Relaxed structures from a DFT study of Mg on Zn's site next to Sn on Zn's site in ZnO (P63mc)

They can include metastable forms, forms that only their symmetry keeps from distorting, and reference structures, such as a clean host or a free molecule. Many lattices were held, and may come from another functional. Learned potentials proposed many of the starting structures, and made any amorphous part.

A supercell with the defect (140 O, 1 Sn and 139 Zn atoms, charge +2), relaxed in r2SCAN:
280
Lattice="1.6177 -2.802 -15.6345 -16.1771 0 0 -6.4708 11.2078 -10.423" pbc="T T T"
O -19.405 7.478 -24.084
O -16.173 7.481 -24.086
O -12.946 7.483 -24.087
O -9.708 7.478 -24.083
O -6.468 7.477 -24.082
Zn -17.791 6.541 -23.453
Zn -14.559 6.539 -23.452
Zn -11.326 6.549 -23.46
Zn -4.847 6.549 -23.461
Zn -8.086 6.553 -23.461
O -16.177 3.735 -21.478
O -12.946 3.737 -21.481
O -3.232 3.737 -21.48
O -9.712 3.76 -21.481
O -6.468 3.76 -21.478
O -17.796 6.538 -21.478
O -14.561 6.54 -21.478
O -4.853 6.55 -21.482
O -11.327 6.551 -21.483
O -8.09 6.55 -21.48
Zn -14.567 4.674 -20.85
Zn -11.347 4.693 -20.868
Zn -8.091 4.698 -20.868
Zn -4.831 4.695 -20.867
Zn -19.41 7.475 -20.851
Zn -9.71 7.48 -20.853
Zn -6.47 7.48 -20.854
Zn -17.788 4.673 -20.849
Zn -16.18 7.466 -20.846
Zn -12.949 7.472 -20.847
O -16.176 1.877 -18.873
O -12.956 1.884 -18.879
O -9.721 1.875 -18.88
O -6.454 1.876 -18.88
O -3.218 1.882 -18.879
O -17.788 4.675 -18.873
O -14.564 4.676 -18.874
O -11.344 4.676 -18.885
O -8.091 4.654 -18.878
O -4.834 4.675 -18.884
O -19.407 7.471 -18.875
O -16.176 7.47 -18.872
O -12.946 7.472 -18.873
O -9.708 7.466 -18.875
O -6.469 7.465 -18.874
Sn -8.088 0.933 -18.298
Zn -19.411 9.336 -18.25
Zn -16.173 9.331 -18.25
Zn -14.579 0.935 -18.237
Zn -11.435 0.901 -18.226
Zn -4.742 0.902 -18.226
Zn -1.595 0.932 -18.24
Zn -16.176 3.743 -18.24
Zn -12.963 3.751 -18.238
Zn -9.74 3.843 -18.224
Zn -6.442 3.846 -18.225
Zn -3.214 3.751 -18.24
Zn -17.791 6.542 -18.243
Zn -14.562 6.542 -18.242
Zn -11.333 6.556 -18.244
Zn -8.089 6.556 -18.246
Zn -4.844 6.556 -18.244
Zn -12.931 9.336 -18.247
Zn -9.698 9.34 -18.247
Zn -6.466 9.34 -18.249
O -12.936 -1.865 -16.271
O -9.702 -1.856 -16.278
O -6.475 -1.855 -16.278
O -3.239 -1.865 -16.269
O 0.001 -1.868 -16.267
O -14.556 0.93 -16.264
O -11.312 0.929 -16.272
O -8.089 0.934 -16.31
O -4.867 0.927 -16.274
O -1.623 0.929 -16.267
O -16.176 3.73 -16.265
O -12.932 3.728 -16.264
O -9.697 3.729 -16.271
O -6.482 3.729 -16.272
O -3.245 3.73 -16.266
O -17.804 6.533 -16.266
O -14.562 6.532 -16.265
O -11.323 6.532 -16.268
O -8.095 6.531 -16.27
O -4.866 6.532 -16.268
O -19.421 9.332 -16.271
O -16.178 9.333 -16.271
O -12.933 9.333 -16.268
O -9.703 9.335 -16.269
O -6.473 9.335 -16.27
Zn -17.802 10.244 -15.659
Zn -14.555 10.245 -15.659
Zn -8.089 -1.011 -15.58
Zn -14.561 -0.94 -15.629
Zn -11.335 -0.944 -15.617
Zn -4.84 -0.945 -15.617
Zn -1.612 -0.939 -15.629
Zn -16.18 1.864 -15.633
Zn -12.956 1.867 -15.623
Zn -9.774 1.908 -15.58
Zn -6.402 1.908 -15.581
Zn -3.225 1.869 -15.629
Zn -17.793 4.665 -15.636
Zn -14.559 4.665 -15.636
Zn -11.334 4.681 -15.62
Zn -8.089 4.687 -15.609
Zn -4.844 4.68 -15.621
Zn -19.422 7.466 -15.638
Zn -16.186 7.461 -15.639
Zn -12.948 7.467 -15.637
Zn -9.713 7.478 -15.633
Zn -6.48 7.477 -15.634
Zn -21.036 10.267 -15.644
Zn -11.317 10.267 -15.643
Zn -8.088 10.27 -15.641
O -14.555 -0.932 -13.657
O -11.316 -0.931 -13.653
O -4.859 -0.933 -13.655
O -1.619 -0.933 -13.658
O -16.175 1.867 -13.661
O -12.929 1.865 -13.655
O -3.242 1.866 -13.662
O -17.792 4.667 -13.662
O -14.551 4.666 -13.66
O -11.313 4.665 -13.652
O -4.856 4.665 -13.655
O -19.413 7.464 -13.662
O -16.176 7.463 -13.662
O -12.939 7.464 -13.659
O -9.707 7.471 -13.655
O -6.471 7.47 -13.657
O -14.564 10.25 -13.675
O -21.027 10.271 -13.664
O -17.791 10.251 -13.675
O -11.328 10.274 -13.663
O -8.089 10.272 -13.662
O -8.088 -0.925 -13.647
O -9.693 1.866 -13.645
O -6.476 1.866 -13.646
O -8.088 4.668 -13.645
Zn -12.943 -1.867 -13.025
Zn -9.712 -1.876 -13.008
Zn -6.465 -1.873 -13.007
Zn -3.232 -1.865 -13.026
Zn 0.002 -1.864 -13.028
Zn -14.559 0.936 -13.03
Zn -11.323 0.929 -13.007
Zn -8.083 0.934 -12.989
Zn -4.841 0.927 -13.011
Zn -1.615 0.937 -13.03
Zn -16.171 3.735 -13.034
Zn -12.937 3.736 -13.026
Zn -9.704 3.745 -13.001
Zn -6.468 3.747 -13.007
Zn -3.228 3.736 -13.031
Zn -17.794 6.531 -13.027
Zn -14.559 6.532 -13.027
Zn -11.322 6.538 -13.021
Zn -8.088 6.547 -13.018
Zn -4.854 6.539 -13.025
Zn -19.425 9.321 -13.031
Zn -16.18 9.314 -13.027
Zn -12.929 9.323 -13.031
Zn -9.705 9.341 -13.03
Zn -6.473 9.339 -13.029
O -12.94 -1.866 -11.053
O -3.237 -1.864 -11.054
O 0 -1.865 -11.054
O -14.564 0.935 -11.053
O -1.625 0.935 -11.054
O -16.177 3.737 -11.056
O -3.236 3.736 -11.056
O -17.797 6.541 -11.053
O -14.563 6.542 -11.052
O -4.854 6.54 -11.051
O -19.415 9.346 -11.058
O -16.181 9.349 -11.056
O -12.945 9.348 -11.057
O -9.71 9.343 -11.054
O -6.473 9.343 -11.054
O -9.705 -1.869 -11.044
O -6.472 -1.865 -11.045
O -11.322 0.937 -11.036
O -8.096 0.935 -11.026
O -4.86 0.934 -11.045
O -12.937 3.739 -11.046
O -9.705 3.733 -11.027
O -6.474 3.738 -11.037
O -11.328 6.534 -11.042
O -8.09 6.534 -11.04
Zn -14.56 -0.934 -10.427
Zn -11.326 -0.94 -10.424
Zn -8.088 -0.942 -10.415
Zn -4.85 -0.936 -10.419
Zn -1.616 -0.932 -10.426
Zn -16.186 1.871 -10.426
Zn -12.954 1.87 -10.426
Zn -9.714 1.868 -10.394
Zn -6.472 1.87 -10.414
Zn -3.239 1.873 -10.422
Zn -17.793 4.67 -10.429
Zn -14.562 4.671 -10.431
Zn -11.326 4.669 -10.41
Zn -8.087 4.671 -10.406
Zn -4.845 4.673 -10.426
Zn -19.414 7.473 -10.425
Zn -16.182 7.471 -10.425
Zn -12.949 7.475 -10.431
Zn -9.71 7.477 -10.432
Zn -6.469 7.476 -10.427
Zn -21.036 10.273 -10.421
Zn -17.803 10.262 -10.419
Zn -14.562 10.264 -10.421
Zn -11.324 10.275 -10.421
Zn -8.091 10.275 -10.423
O -17.795 4.671 -8.451
O -12.948 7.482 -8.451
O -14.555 -0.935 -8.449
O -11.319 -0.941 -8.446
O -8.084 -0.941 -8.441
O -4.848 -0.936 -8.445
O -1.613 -0.935 -8.448
O -16.178 1.87 -8.447
O -12.946 1.866 -8.443
O -9.705 1.87 -8.4
O -6.463 1.866 -8.437
O -3.232 1.87 -8.446
O -14.564 4.672 -8.449
O -11.321 4.67 -8.412
O -8.09 4.67 -8.41
O -4.847 4.673 -8.447
O -19.405 7.478 -8.449
O -16.176 7.478 -8.449
O -9.706 7.482 -8.448
O -6.46 7.478 -8.447
Zn -14.571 0.93 -7.82
Zn -11.343 0.916 -7.834
Zn -8.068 0.917 -7.833
Zn -4.837 0.928 -7.82
Zn -1.616 0.934 -7.819
Zn -16.183 3.735 -7.821
Zn -12.962 3.73 -7.834
Zn -9.705 3.739 -7.809
Zn -6.449 3.733 -7.832
Zn -3.229 3.737 -7.82
Zn -17.79 6.535 -7.821
Zn -14.563 6.539 -7.828
Zn -4.841 6.542 -7.825
Zn -11.329 6.563 -7.846
Zn -8.083 6.564 -7.843
O -14.57 0.929 -5.84
O -11.342 0.921 -5.837
O -8.071 0.922 -5.838
O -4.844 0.928 -5.841
O -1.618 0.928 -5.842
O -16.184 3.731 -5.842
O -12.961 3.728 -5.837
O -6.452 3.727 -5.836
O -3.23 3.729 -5.842
O -9.708 3.739 -5.743
Zn -9.706 1.814 -5.339
Zn -11.376 4.704 -5.335
Zn -8.038 4.702 -5.334
Zn -16.189 1.865 -5.217
Zn -12.965 1.856 -5.227
Zn -6.447 1.854 -5.225
Zn -3.226 1.863 -5.216
Zn -17.797 4.673 -5.216
Zn -14.587 4.678 -5.226
Zn -4.826 4.679 -5.226
O -16.174 1.873 -3.237
O -12.933 1.871 -3.241
O -9.706 1.85 -3.248
O -6.48 1.87 -3.239
O -3.235 1.87 -3.236
Zn -8.012 0.849 -2.597
Zn -14.579 0.917 -2.608
Zn -11.402 0.85 -2.597
Zn -4.833 0.92 -2.605
Zn -1.613 0.927 -2.607
